Relaxed structures from a DFT study of B on Al's site in YAl3N4 (Cm)

They can include metastable forms and reference structures, such as a clean host or a free molecule. Learned potentials proposed many of the starting structures, and made any amorphous part.

A periodic cell (Al26BN36Y9, charge -4), relaxed in HSE06:
72
Lattice="0 -9.8123 0 9.1326 0 5.0285 -8.6343 -4.9061 5.0669" pbc="T T T"
Y 0.053 -3.366 0.061
N 0.057 -8.185 1.393
N -0.08 -5.039 1.424
N 0.014 -1.72 1.36
Al 1.813 -8.25 2.024
Al 1.706 -4.953 2.021
Al 1.856 -1.765 1.988
Al -1.399 -8.216 2.493
Al -1.377 -1.665 2.52
Al -1.5 -4.987 2.62
Al 4.875 -3.299 2.864
N 4.965 -8.036 3.246
N 4.832 -5.106 3.417
N -1.22 -9.834 3.473
N -1.263 -3.277 3.512
N -1.327 -6.687 3.604
N -4.664 -9.832 3.917
N 1.367 -8.23 3.938
N -4.711 -6.626 3.901
N 1.256 -4.947 3.929
N -4.67 -3.261 3.918
N 1.255 -1.671 3.92
N 4.966 -10.261 4.016
N 7.188 -3.218 3.967
Al -5.548 -11.453 4.418
Al 0.419 -9.852 4.45
Al -5.67 -8.244 4.361
Al -5.57 -4.928 4.36
Al 6.461 -8.182 4.498
Al 0.377 -6.605 4.479
Al 6.358 -4.937 4.515
Al 0.375 -3.282 4.46
Al 6.403 -1.484 4.629
Y 3.34 -1.691 4.781
Y 3.434 -8.353 4.86
Y 3.271 -4.868 4.927
Y -2.734 -9.68 5.034
Y -8.611 -11.507 5.074
Y -2.782 -3.362 5.081
Y -2.904 -6.453 5.216
Y -8.373 -4.965 5.151
N -6.32 -8.341 6.13
N -2.532 -11.384 6.244
N 3.349 -6.631 6.202
N -6.182 -4.947 6.203
N 3.284 -9.887 6.34
N 3.303 -3.24 6.328
N -5.863 -11.488 6.476
N 0.072 -9.816 6.469
N 5.997 -8.196 6.478
N -2.551 -8.136 6.514
N 0.098 -6.533 6.47
N 5.948 -4.947 6.501
N 0.084 -3.256 6.478
N 6.032 -1.64 6.594
N -2.605 -4.871 6.748
Al -0.878 -11.428 7.091
Al 4.981 -9.871 7.071
Al 4.991 -6.585 7.085
Al 5 -3.268 7.065
Al -0.819 -8.149 7.168
Al -0.768 -4.89 7.21
Al 1.879 -6.581 7.345
Al -4 -11.424 7.366
Al 1.821 -9.841 7.399
Al 1.853 -3.263 7.417
B -3.363 -14.345 7.952
N 1.87 -8.189 8.33
N 1.995 -4.942 8.303
N 1.964 -11.457 8.453
N -1.339 -11.42 8.992
N -1.117 -14.615 9.079

A periodic cell (Al26BN36Y9, charge -3, net moment 1 μB), relaxed in HSE06:
72
Lattice="0 -9.8123 0 9.1326 0 5.0285 -8.6343 -4.9061 5.0669" pbc="T T T"
Y -0.003 -6.48 0.047
N -0.055 -8.148 1.313
N -0.069 -4.826 1.42
N 0.075 -1.656 1.403
Al 1.734 -8.106 1.959
Al 1.711 -4.912 2.042
Al 1.825 -1.575 2.051
Al -1.385 -11.419 2.497
Al -1.4 -8.174 2.525
Al -1.471 -4.842 2.646
Al 5.101 -6.443 2.987
N 5.008 -1.739 3.275
N -1.214 -9.806 3.488
N -1.252 -6.571 3.512
N 4.897 -4.647 3.515
N -1.296 -3.135 3.598
N -4.696 -13.002 3.925
N -4.67 -9.808 3.948
N 1.285 -8.152 3.88
N -4.652 -6.54 3.95
N 1.253 -4.876 3.935
N 1.39 -11.401 3.954
N 4.945 -9.272 3.962
N 7.079 -6.593 3.981
Al -5.669 -11.406 4.41
Al 0.431 -9.789 4.45
Al -5.521 -8.169 4.439
Al -5.555 -4.873 4.387
Al 0.382 -6.537 4.457
Al 0.394 -3.209 4.481
Al 6.504 -1.655 4.513
Al 6.404 -4.789 4.605
Al 6.437 -8.404 4.663
Y 3.317 -8.124 4.8
Y 3.456 -11.271 4.874
Y 3.258 -4.914 4.924
Y -2.734 -9.928 5.053
Y -8.539 -8.149 5.102
Y -2.755 -6.44 5.103
Y -8.368 -4.905 5.128
Y -2.863 -13.17 5.203
N -6.323 -11.377 6.195
N -6.189 -4.858 6.234
N 3.362 -3.17 6.224
N 3.299 -9.735 6.346
N -2.503 -8.236 6.275
N 3.36 -6.554 6.311
N -2.527 -11.479 6.513
N 0.102 -9.805 6.478
N -5.846 -8.162 6.5
N 0.121 -6.559 6.476
N 5.98 -4.856 6.543
N 0.118 -3.274 6.481
N 6.006 -1.611 6.485
N 6.017 -8.177 6.599
N -2.58 -4.927 6.745
Al -0.794 -11.471 7.147
Al 4.979 -9.763 7.103
Al -0.84 -8.192 7.105
Al 5.023 -6.53 7.113
Al 5 -3.223 7.109
Al -0.748 -4.921 7.204
Al 1.846 -9.783 7.418
Al -3.955 -8.182 7.41
Al 1.901 -6.547 7.413
Al 1.896 -3.228 7.363
B -3.331 -5.246 7.957
N 2.018 -4.875 8.307
N 1.865 -11.43 8.367
N 2.002 -8.156 8.453
N -1.268 -8.189 9.021
N -1.123 -5.013 9.084

A periodic cell (Al26BN36Y9, charge +1, net moment 1 μB), relaxed in HSE06:
72
Lattice="0 -9.8123 0 9.1326 0 5.0285 -8.6343 -4.9061 5.0669" pbc="T T T"
N 0.244 -8.249 1.353
N 0.133 -4.9 1.351
N 0.177 -1.667 1.355
Al 1.943 -8.211 2.121
Al 1.833 -4.903 2.095
Al 1.871 -1.693 2.123
Al -1.272 -8.207 2.456
Al -1.351 -4.917 2.454
Al -1.322 -1.672 2.461
N 4.636 -1.511 3.261
N -1.181 -9.841 3.424
N -1.193 -6.569 3.429
N 4.711 -4.805 3.441
N 4.795 -7.858 3.544
N -1.275 -3.301 3.492
N -4.622 -9.822 3.948
N 7.179 -9.746 3.972
N 1.321 -8.191 3.977
N -4.59 -6.565 3.968
N 1.285 -4.908 3.969
N -4.615 -3.277 3.974
N 1.288 -1.676 3.993
Al 6.29 -1.569 4.401
Al -5.512 -11.45 4.45
Al 0.417 -9.833 4.479
Al -5.518 -8.192 4.468
Al 6.401 -8.081 4.523
Al 0.414 -6.549 4.464
Al -5.473 -4.935 4.465
Al 6.333 -4.854 4.466
Al 0.366 -3.295 4.495
Y -2.684 -9.795 5.005
Y 3.25 -8.225 5.035
Y -2.668 -6.488 5.048
Y 3.213 -4.942 5.05
Y 3.241 -1.668 5.013
Y 9.118 -0.041 5.027
Y -8.556 -11.472 5.109
Y -2.754 -13.093 5.156
N -2.588 -8.145 6.342
N -2.573 -11.397 6.398
N 3.35 -9.856 6.367
N 3.343 -6.593 6.388
N 3.331 -3.297 6.38
N -5.81 -11.444 6.522
N 0.093 -9.797 6.509
N -5.824 -8.21 6.511
N 6.055 -8.176 6.502
N 0.025 -6.503 6.514
N 6.013 -4.907 6.495
N 0.001 -3.3 6.533
N 6.005 -1.643 6.453
N -2.894 -4.926 6.594
N -5.59 -5.03 6.652
Al 5.066 -9.829 7.108
Al -0.887 -8.16 7.123
Al 5.068 -6.559 7.123
Al 5.055 -3.281 7.124
Al -0.861 -11.41 7.164
B -4.138 -5.373 7.244
Al -0.976 -4.898 7.201
Al -4.073 -8.156 7.442
Al -4.061 -11.287 7.469
Al 1.87 -9.826 7.485
Al 1.864 -6.558 7.503
Al 1.861 -3.299 7.508
N 1.997 -11.465 8.47
N 1.991 -8.194 8.482
N 2.016 -4.932 8.521
N -1.343 -11.364 9.044
N -1.455 -8.102 8.986
Y 0.484 -8.191 10.08

A periodic cell (Al26BN36Y9, charge +4), relaxed in DD-RSH-CAM:
72
Lattice="0 -9.8123 0 9.1326 0 5.0285 -8.6343 -4.9061 5.0669" pbc="T T T"
Y 0.234 -9.795 0.181
N 0.128 -8.066 1.402
N 0.142 -4.905 1.378
N 0.14 -1.701 1.397
Al 1.841 -4.839 2.129
Al 1.749 -1.851 2.207
Al 1.589 -7.652 2.323
Al -1.372 -8.159 2.508
Al -1.335 -4.897 2.52
Al -1.351 -1.648 2.505
B 4.667 -9.852 2.831
N 4.909 -8.503 3.306
N 4.922 -1.373 3.325
N -1.155 -9.803 3.434
N 4.716 -4.899 3.44
N -1.299 -6.531 3.585
N -1.311 -3.265 3.584
N -4.593 -9.83 3.948
N -4.557 -6.583 3.89
N -4.598 -3.288 3.939
N 1.249 -4.89 3.994
N 1.344 -1.645 4.026
N 1.312 -8.094 4.078
Al -5.5 -4.955 4.051
Al -5.495 -11.442 4.43
Al -5.481 -8.208 4.417
Al 0.428 -9.799 4.499
Al 6.475 -8.258 4.455
Al 6.32 -4.902 4.47
Al 0.369 -3.26 4.531
Al 6.489 -1.575 4.474
Al 0.348 -6.493 4.589
Y -2.659 -9.815 5.008
Y 3.357 -8.203 4.973
Y 3.359 -1.633 4.986
Y 3.199 -4.909 5.058
Y -2.774 -6.415 5.194
Y -2.787 -3.405 5.224
N -5.698 -5.219 6.142
N -2.592 -11.501 6.342
N 3.357 -9.82 6.333
N -2.579 -8.119 6.334
N 3.428 -6.591 6.342
N 6.066 -8.208 6.45
N 3.433 -3.24 6.358
N 0.077 -9.812 6.515
N 0.119 -6.552 6.541
N -4.543 -4.934 6.485
N 6.073 -4.912 6.492
N 0.129 -3.249 6.527
N 6.068 -1.62 6.467
N -5.793 -11.405 6.624
N -5.782 -8.164 6.592
Al -0.873 -11.442 7.126
Al 5.079 -9.823 7.1
Al -0.87 -8.187 7.136
Al 5.157 -6.579 7.064
Al 5.154 -3.255 7.091
Al 1.955 -12.955 7.429
Al 1.948 -6.689 7.418
Al -4.019 -11.425 7.49
Al 1.889 -9.819 7.465
Al -4.01 -8.189 7.482
Al -0.078 -4.902 7.464
N 1.854 -4.92 8.282
N 2.015 -11.431 8.499
N 2.021 -8.209 8.493
N -1.471 -11.465 8.969
N -1.441 -8.17 8.981
N -1.135 -4.909 9.038
Y 0.455 -11.4 10.053
Y 0.487 -8.192 10.079

A periodic cell (Al26BN36Y9, charge +3, net moment 1 μB), relaxed in DD-RSH-CAM:
72
Lattice="0 -9.8123 0 9.1326 0 5.0285 -8.6343 -4.9061 5.0669" pbc="T T T"
Y 0.237 -9.812 0.18
N 0.125 -8.09 1.398
N 0.128 -4.908 1.377
N 0.128 -1.721 1.397
Al 1.831 -4.903 2.129
Al 1.77 -7.999 2.166
Al 1.779 -1.8 2.158
Al -1.354 -8.157 2.509
Al -1.341 -4.907 2.52
Al -1.352 -1.656 2.508
B 4.647 -9.812 2.788
N 4.906 -8.471 3.317
N 4.908 -1.341 3.316
N -1.156 -9.812 3.438
N 4.712 -4.908 3.436
N -1.32 -6.536 3.591
N -1.319 -3.277 3.59
N -4.594 -6.546 3.935
N -4.596 -3.266 3.934
N -4.589 -9.813 3.959
N 1.35 -8.151 4.006
N 1.253 -4.905 3.988
N 1.351 -1.656 4.002
Al -5.53 -4.908 4.221
Al -5.485 -11.432 4.458
Al 0.444 -9.812 4.481
Al 6.479 -8.251 4.457
Al -5.483 -8.193 4.458
Al 0.375 -6.54 4.513
Al 6.321 -4.906 4.47
Al 0.376 -3.27 4.51
Al 6.479 -1.562 4.458
Y -2.653 -9.813 5.013
Y 3.357 -8.2 4.975
Y 3.355 -1.618 4.971
Y 3.191 -4.909 5.059
Y -2.807 -6.418 5.238
Y -2.809 -3.399 5.234
N -2.575 -11.499 6.345
N 3.361 -9.816 6.339
N -2.575 -8.13 6.346
N 3.43 -6.589 6.342
N -5.933 -4.918 6.258
N 3.43 -3.227 6.339
N 0.089 -9.813 6.517
N 6.064 -8.199 6.465
N 0.145 -6.565 6.521
N -4.565 -4.903 6.458
N 6.061 -4.907 6.499
N 0.146 -3.247 6.519
N 6.066 -1.614 6.467
N -5.787 -11.446 6.584
N -5.786 -8.178 6.583
Al -0.856 -11.445 7.13
Al 5.08 -9.813 7.111
Al -0.856 -8.181 7.132
Al 5.138 -6.563 7.096
Al 5.138 -3.25 7.095
Al 1.973 -12.955 7.438
Al 1.971 -6.672 7.438
Al -0.064 -4.906 7.449
Al -4.021 -11.441 7.478
Al 1.899 -9.814 7.476
Al -4.021 -8.189 7.477
N 1.853 -4.907 8.282
N 2.028 -11.425 8.505
N 2.029 -8.202 8.505
N -1.45 -11.459 8.979
N -1.449 -8.165 8.981
N -1.138 -4.906 9.02
Y 0.477 -11.421 10.079
Y 0.48 -8.204 10.081

A periodic cell (Al26BN36Y9, charge +2), relaxed in DD-RSH-CAM:
72
Lattice="0 -9.8123 0 9.1326 0 5.0285 -8.6343 -4.9061 5.0669" pbc="T T T"
Y 0.239 -9.813 0.178
N 0.119 -8.093 1.402
N 0.121 -4.908 1.385
N 0.122 -1.722 1.401
Al 1.815 -8.077 2.115
Al 1.831 -4.907 2.127
Al 1.818 -1.735 2.115
Al -1.355 -8.151 2.514
Al -1.348 -4.906 2.537
Al -1.354 -1.662 2.511
B 4.671 -9.809 2.694
N 4.907 -8.475 3.322
N 4.908 -1.337 3.312
N -1.161 -9.813 3.442
N 4.707 -4.91 3.443
N -1.328 -6.533 3.598
N -1.326 -3.277 3.593
N -4.609 -6.564 3.929
N -4.611 -3.245 3.923
N -4.593 -9.812 3.958
N 1.349 -8.158 3.985
N 1.251 -4.905 3.985
N 1.351 -1.651 3.984
Al -5.477 -4.905 4.375
Al -5.492 -11.427 4.463
Al 0.448 -9.812 4.468
Al 6.469 -8.255 4.455
Al -5.491 -8.197 4.464
Al 0.372 -6.548 4.501
Al 6.317 -4.907 4.474
Al 0.373 -3.262 4.5
Al 6.469 -1.557 4.451
Y -2.656 -9.818 5.017
Y 3.352 -8.203 4.959
Y 9.114 -6.518 5.023
Y 9.113 -3.297 5.024
Y 3.353 -1.611 4.954
Y 3.185 -4.908 5.061
Y -2.849 -6.402 5.27
Y -2.85 -3.417 5.261
N 3.356 -9.816 6.335
N 3.431 -6.595 6.331
N -6.006 -4.906 6.321
N -4.457 -4.891 6.344
N 3.431 -3.219 6.326
N -2.575 -11.495 6.357
N -2.575 -8.141 6.356
N 0.09 -9.813 6.516
N 6.059 -8.198 6.473
N 0.153 -6.569 6.523
N 6.057 -4.906 6.501
N 0.153 -3.244 6.521
N 6.061 -1.612 6.471
N -5.785 -11.447 6.572
N -5.783 -8.178 6.573
Al -0.856 -11.448 7.131
Al 5.075 -9.812 7.109
Al -0.855 -8.18 7.131
Al 5.13 -6.561 7.105
Al 5.13 -3.249 7.101
Al -0.054 -4.905 7.449
Al 1.994 -12.966 7.455
Al -4.023 -11.457 7.487
Al 1.895 -9.814 7.472
Al -4.023 -8.178 7.486
Al 1.993 -6.66 7.456
N 1.863 -4.907 8.291
N 2.023 -11.421 8.507
N 2.023 -8.207 8.508
N -1.448 -11.459 8.985
N -1.449 -8.165 8.985
N -1.141 -4.906 9.012

A periodic cell (Al26BN36Y9, charge +1, net moment 1 μB), relaxed in DD-RSH-CAM:
72
Lattice="0 -9.8123 0 9.1326 0 5.0285 -8.6343 -4.9061 5.0669" pbc="T T T"
N 0.244 -8.245 1.349
N 0.135 -4.9 1.347
N 0.18 -1.665 1.35
Al 1.936 -8.206 2.126
Al 1.83 -4.904 2.096
Al 1.87 -1.696 2.123
Al -1.26 -8.201 2.464
Al -1.344 -4.908 2.453
Al -1.312 -1.668 2.462
N 4.639 -1.519 3.256
N -1.179 -9.839 3.426
N -1.196 -6.557 3.43
N 4.717 -4.805 3.439
N -1.269 -3.295 3.493
N 4.788 -7.81 3.594
N -4.624 -9.827 3.949
N 7.174 -9.747 3.975
N 1.308 -8.189 3.976
N -4.591 -6.566 3.965
N 1.286 -4.913 3.97
N -4.613 -3.279 3.97
N 1.29 -1.677 3.994
Al -5.513 -11.455 4.446
Al 6.288 -1.572 4.394
Al 0.414 -9.837 4.474
Al -5.518 -8.195 4.46
Al 6.394 -8.084 4.534
Al 0.403 -6.546 4.461
Al -5.473 -4.937 4.453
Al 6.335 -4.858 4.461
Al 0.368 -3.296 4.49
Y -2.688 -9.803 5
Y 3.228 -8.22 5.048
Y -2.672 -6.5 5.047
Y 3.218 -4.936 5.042
Y 3.248 -1.665 5.004
Y 9.117 -0.038 5.026
Y -8.558 -11.47 5.104
Y -2.755 -13.099 5.154
N -2.588 -8.158 6.337
N -2.576 -11.405 6.392
N 3.354 -9.86 6.369
N 3.343 -6.58 6.388
N 3.333 -3.291 6.371
N -5.808 -11.447 6.529
N 0.092 -9.803 6.512
N -5.825 -8.212 6.512
N 6.066 -8.174 6.513
N 0.02 -6.505 6.521
N 6.013 -4.905 6.496
N -0.003 -3.303 6.532
N 6.005 -1.64 6.454
N -2.899 -4.935 6.581
N -5.585 -5.04 6.659
Al 5.066 -9.827 7.108
Al -0.892 -8.164 7.123
Al 5.068 -6.559 7.121
Al 5.053 -3.279 7.119
Al -0.871 -11.417 7.164
B -4.131 -5.388 7.237
Al -0.987 -4.898 7.204
Al -4.068 -8.162 7.439
Al -4.054 -11.286 7.47
Al 1.878 -9.829 7.487
Al 1.872 -6.548 7.507
Al 1.872 -3.293 7.506
N 2 -11.465 8.473
N 1.992 -8.19 8.479
N 2.015 -4.924 8.524
N -1.342 -11.37 9.048
N -1.453 -8.105 8.987
Y 0.484 -8.193 10.078

A periodic cell (Al26BN36Y9), relaxed in DD-RSH-CAM:
72
Lattice="0 -9.8123 0 9.1326 0 5.0285 -8.6343 -4.9061 5.0669" pbc="T T T"
N 0.04 -8.099 1.344
N 0.041 -1.72 1.343
N 0.134 -4.91 1.365
Al 1.779 -8.201 2.025
Al 1.78 -1.614 2.025
Al 1.847 -4.907 2.106
Al -1.38 -8.163 2.479
Al -1.343 -4.909 2.49
Al -1.38 -1.656 2.478
N -1.222 -9.816 3.448
N 4.883 -8.444 3.385
N 4.697 -4.909 3.436
N 4.884 -1.379 3.382
N -1.273 -6.536 3.514
N -1.271 -3.281 3.514
N 1.298 -8.184 3.934
N 1.3 -1.628 3.934
N -4.65 -9.812 3.953
N -4.637 -6.534 3.956
N 1.267 -4.907 3.967
N -4.637 -3.279 3.956
Al -5.599 -4.907 4.423
Al -5.528 -11.461 4.462
Al 0.4 -9.813 4.451
Al -5.527 -8.165 4.461
Al 6.425 -8.215 4.523
Al 0.383 -6.558 4.467
Al 6.303 -4.908 4.469
Al 0.384 -3.257 4.467
Al 6.426 -1.601 4.522
Y 3.284 -8.215 4.93
Y 3.286 -1.602 4.928
Y -2.722 -9.815 5.034
Y -2.757 -6.473 5.146
Y -8.453 -4.909 5.148
Y 3.188 -4.908 5.053
Y -2.757 -3.346 5.145
N -6.246 -4.907 6.234
N 3.328 -9.815 6.323
N 3.369 -6.602 6.316
N 3.369 -3.214 6.317
N -2.573 -11.461 6.374
N -2.572 -8.171 6.375
N 0.085 -9.814 6.516
N 6.006 -8.185 6.513
N 0.105 -6.563 6.502
N 6.015 -4.907 6.503
N 0.103 -3.253 6.501
N 6.004 -1.63 6.511
N -5.807 -11.474 6.553
N -5.808 -8.153 6.553
N -2.538 -4.907 6.637
Al -0.869 -11.449 7.129
Al 5.025 -9.813 7.112
Al -0.868 -8.18 7.129
Al 5.049 -6.551 7.122
Al 5.049 -3.263 7.121
Al -0.734 -4.908 7.213
Al 1.888 -6.573 7.44
Al 1.887 -3.245 7.44
Al -4.015 -11.505 7.499
Al 1.88 -9.816 7.467
Al -4.014 -8.125 7.5
B -3.374 -4.909 7.829
N 1.967 -4.908 8.338
N 1.999 -11.45 8.472
N 2 -8.181 8.471
N -1.45 -11.446 9.007
N -1.449 -8.182 9.008
N -1.282 -4.908 9.082
Y 0.485 -11.42 10.073
Y 0.487 -8.212 10.073

A periodic cell (Al26BN36Y9, charge -1, net moment 1 μB), relaxed in DD-RSH-CAM:
72
Lattice="0 -9.8123 0 9.1326 0 5.0285 -8.6343 -4.9061 5.0669" pbc="T T T"
N -0.116 -8.145 1.304
N -0.014 -4.837 1.358
N 0.02 -1.697 1.424
Al 1.673 -8.141 1.951
Al 1.745 -4.919 2.03
Al 1.775 -1.596 2.06
Al -1.43 -8.18 2.536
Al -1.407 -4.876 2.535
Al -1.415 -1.659 2.538
Al 5.317 -6.594 3.024
N 4.95 -1.426 3.386
N -1.273 -9.823 3.527
N 5.072 -8.581 3.488
N -1.275 -6.528 3.518
N 4.895 -4.696 3.499
N -1.337 -3.273 3.613
N 1.268 -8.171 3.872
N 1.256 -4.907 3.917
N -4.688 -13.07 3.96
N -4.682 -9.829 3.951
N -4.646 -6.521 3.957
N 7.101 -6.538 3.982
N 1.307 -1.62 3.961
Al -5.657 -11.449 4.424
Al -5.521 -8.166 4.447
Al 0.383 -6.551 4.448
Al -5.619 -4.897 4.416
Al 0.392 -9.8 4.454
Al 0.378 -3.268 4.473
Al 6.395 -4.769 4.616
Al 6.471 -1.629 4.554
Al 6.516 -8.325 4.684
Y 3.309 -8.197 4.806
Y 3.25 -4.965 4.913
Y 3.32 -1.63 4.928
Y -8.596 -11.398 5.082
Y -2.789 -9.855 5.115
Y -8.557 -8.146 5.068
Y -2.751 -6.473 5.124
Y -8.433 -4.938 5.158
Y -2.858 -13.12 5.261
N -6.303 -11.426 6.221
N -6.267 -4.882 6.239
N 3.349 -9.804 6.27
N 3.352 -6.617 6.293
N 3.372 -3.283 6.269
N -2.526 -8.153 6.35
N -2.465 -11.458 6.478
N 0.122 -9.787 6.491
N -5.828 -8.14 6.535
N 0.136 -6.565 6.482
N 0.139 -3.284 6.484
N 5.994 -1.642 6.525
N 5.996 -8.205 6.586
N -2.486 -4.945 6.637
N 6.003 -4.889 6.566
Al -0.72 -11.45 7.107
Al 4.997 -9.815 7.127
Al -0.827 -8.167 7.122
Al 5.008 -6.557 7.113
Al 5.009 -3.273 7.142
Al -0.69 -4.929 7.205
Al 1.898 -9.795 7.406
Al 1.906 -6.576 7.41
Al 1.898 -3.281 7.385
Al -3.943 -8.067 7.516
B -3.248 -4.977 7.884
N 1.909 -11.451 8.339
N 1.958 -4.921 8.333
N 2.023 -8.187 8.443
N -1.322 -8.14 9.03
N -1.22 -4.976 9.094

A periodic cell (Al26BN36Y9, charge -2), relaxed in DD-RSH-CAM:
72
Lattice="0 -9.8123 0 9.1326 0 5.0285 -8.6343 -4.9061 5.0669" pbc="T T T"
Y 0.007 -6.499 0.014
N -0.081 -8.137 1.326
N -0.032 -4.838 1.365
N 0.052 -1.688 1.424
Al 1.708 -8.109 1.959
Al 1.73 -4.927 2.022
Al 1.803 -1.589 2.059
Al -1.415 -8.159 2.535
Al -1.416 -4.849 2.548
Al -1.402 -1.646 2.514
Al 5.123 -6.414 3.006
N 5.021 -1.715 3.263
N -1.228 -9.82 3.495
N -1.285 -6.5 3.535
N 4.914 -4.625 3.529
N -1.33 -3.237 3.619
N -4.674 -13.036 3.947
N -4.677 -9.808 3.938
N 4.945 -9.228 3.913
N 1.263 -8.149 3.881
N 1.256 -4.886 3.917
N 7.07 -6.579 3.96
N -4.621 -6.503 3.97
N 1.371 -1.603 3.961
Al -5.667 -11.42 4.404
Al -5.511 -8.155 4.432
Al -5.594 -4.872 4.402
Al 0.421 -9.795 4.45
Al 0.382 -6.529 4.452
Al 0.394 -3.234 4.478
Al 6.508 -1.661 4.513
Al 6.417 -4.777 4.612
Al 6.428 -8.399 4.661
Y 3.314 -8.118 4.791
Y 3.45 -11.289 4.873
Y 3.258 -4.917 4.917
Y -2.758 -9.907 5.036
Y -8.522 -8.144 5.076
Y -2.741 -6.469 5.168
Y -8.398 -4.918 5.164
Y -2.867 -13.133 5.29
N -6.326 -11.4 6.181
N -6.224 -4.868 6.241
N 3.367 -3.182 6.23
N 3.305 -9.739 6.321
N -2.507 -8.228 6.274
N 3.365 -6.547 6.316
N -2.536 -11.457 6.498
N 0.103 -9.801 6.487
N -5.834 -8.163 6.502
N 0.114 -6.554 6.474
N 0.109 -3.274 6.479
N 6.004 -1.622 6.495
N 6.013 -8.175 6.605
N 6.005 -4.858 6.565
N -2.551 -4.915 6.719
Al -0.787 -11.457 7.136
Al 4.974 -9.765 7.096
Al -0.828 -8.194 7.109
Al 5.024 -6.528 7.117
Al 4.999 -3.229 7.118
Al -0.715 -4.919 7.226
Al 1.868 -9.782 7.411
Al -3.957 -8.171 7.425
Al 1.907 -6.539 7.411
Al 1.897 -3.231 7.361
B -3.316 -5.23 7.947
N 1.986 -4.873 8.324
N 1.885 -11.432 8.351
N 2.026 -8.146 8.441
N -1.26 -8.184 9.017
N -1.138 -5.012 9.085

A periodic cell (Al26BN36Y9, charge +1, net moment 1 μB), relaxed in DD-RSH-CAM:
72
Lattice="0 -9.8123 0 9.1326 0 5.0285 -8.6343 -4.9061 5.0669" pbc="T T T"
N 0.075 -8.141 1.326
N 0.074 -1.68 1.327
N 0.14 -4.91 1.356
Al 1.757 -8.114 2.081
Al 1.843 -4.907 2.108
Al 1.756 -1.7 2.081
Al -1.367 -8.174 2.472
Al -1.342 -4.911 2.477
Al -1.368 -1.647 2.472
N -1.215 -9.817 3.444
N 4.858 -8.446 3.375
N 4.694 -4.91 3.43
N 4.858 -1.375 3.374
N -1.26 -6.544 3.491
N -1.261 -3.278 3.492
N 1.296 -8.172 3.949
N 1.297 -1.639 3.949
N -4.653 -9.811 3.959
N -4.639 -6.529 3.959
N 1.266 -4.905 3.965
N -4.64 -3.282 3.958
Al -5.583 -4.906 4.315
Al -5.533 -11.457 4.46
Al 0.399 -9.813 4.46
Al -5.533 -8.167 4.461
Al 6.399 -8.199 4.514
Al 0.38 -6.546 4.473
Al 6.299 -4.906 4.464
Al 0.379 -3.266 4.474
Al 6.401 -1.614 4.514
Y 3.282 -8.216 4.949
Y 3.283 -1.601 4.947
Y -2.719 -9.815 5.034
Y 3.19 -4.909 5.05
Y -2.743 -6.479 5.129
Y -8.533 -4.911 5.078
Y -2.745 -3.338 5.129
N 3.326 -9.816 6.335
N 3.368 -6.594 6.329
N -6.223 -4.906 6.289
N 3.366 -3.222 6.328
N -2.578 -11.463 6.37
N -2.578 -8.168 6.37
N 0.083 -9.812 6.51
N 6.011 -8.187 6.503
N 0.092 -6.555 6.501
N 6.016 -4.907 6.499
N 0.091 -3.259 6.5
N 6.01 -1.628 6.503
N -5.81 -11.472 6.561
N -5.811 -8.154 6.561
N -2.572 -4.908 6.622
Al -0.876 -11.444 7.125
Al 5.026 -9.813 7.117
Al -0.876 -8.182 7.126
Al 5.058 -6.55 7.111
Al 5.057 -3.263 7.11
Al -0.76 -4.907 7.181
Al 1.875 -6.583 7.433
Al 1.875 -3.236 7.433
Al -4.014 -11.501 7.498
Al 1.872 -9.817 7.47
Al -4.015 -8.13 7.499
B -3.381 -4.91 7.832
N 1.952 -4.91 8.35
N 1.991 -11.451 8.475
N 1.991 -8.181 8.474
N -1.456 -11.448 9.003
N -1.455 -8.177 9.003
N -1.317 -4.906 9.062
Y 0.478 -11.425 10.07
Y 0.481 -8.206 10.07

A periodic cell (Al26BN36Y9, charge -4), relaxed in DD-RSH-CAM:
72
Lattice="0 -9.8123 0 9.1326 0 5.0285 -8.6343 -4.9061 5.0669" pbc="T T T"
Y 0.048 -3.358 0.06
N 0.054 -8.178 1.389
N -0.084 -5.03 1.421
N 0.001 -1.71 1.352
Al 1.804 -8.248 2.026
Al 1.698 -4.947 2.022
Al 1.832 -1.76 1.983
Al -1.394 -8.213 2.493
Al -1.381 -1.659 2.518
Al -1.493 -4.981 2.621
Al 4.916 -3.317 2.875
N 4.97 -8.045 3.257
N 4.845 -5.118 3.425
N -1.222 -9.829 3.475
N -1.262 -3.269 3.509
N -1.32 -6.683 3.599
N -4.668 -9.833 3.92
N 1.368 -8.232 3.939
N -4.71 -6.624 3.904
N 1.254 -4.944 3.93
N -4.672 -3.266 3.921
N 1.254 -1.669 3.913
N 4.964 -10.272 4.007
N 7.187 -3.22 3.961
Al -5.549 -11.456 4.418
Al 0.417 -9.851 4.445
Al -5.673 -8.242 4.363
Al -5.577 -4.932 4.362
Al 6.464 -8.178 4.499
Al 0.378 -6.603 4.475
Al 6.365 -4.943 4.521
Al 0.373 -3.278 4.455
Al 6.396 -1.48 4.63
Y 3.34 -1.693 4.771
Y 3.432 -8.351 4.865
Y 3.271 -4.87 4.922
Y -2.738 -9.693 5.036
Y -8.605 -11.5 5.078
Y -8.381 -4.957 5.147
Y -2.783 -3.369 5.074
Y -2.9 -6.449 5.212
N -6.338 -8.332 6.126
N -2.526 -11.392 6.246
N 3.348 -6.628 6.203
N -6.195 -4.945 6.202
N 3.286 -9.889 6.335
N 3.302 -3.243 6.324
N -5.864 -11.487 6.483
N 0.078 -9.82 6.472
N 5.995 -8.196 6.481
N -2.542 -8.145 6.503
N 0.099 -6.533 6.47
N 5.952 -4.947 6.507
N 0.087 -3.258 6.48
N 6.028 -1.637 6.596
N -2.609 -4.871 6.748
Al -0.876 -11.431 7.092
Al 4.975 -9.872 7.074
Al 4.987 -6.583 7.087
Al 4.994 -3.269 7.065
Al -0.818 -8.152 7.164
Al -0.775 -4.887 7.211
Al 1.881 -6.579 7.346
Al -3.981 -11.434 7.377
Al 1.829 -9.842 7.397
Al 1.859 -3.264 7.416
B -3.357 -14.349 7.957
N 1.873 -8.19 8.33
N 1.993 -4.942 8.306
N 1.966 -11.458 8.455
N -1.329 -11.421 8.996
N -1.121 -14.611 9.079
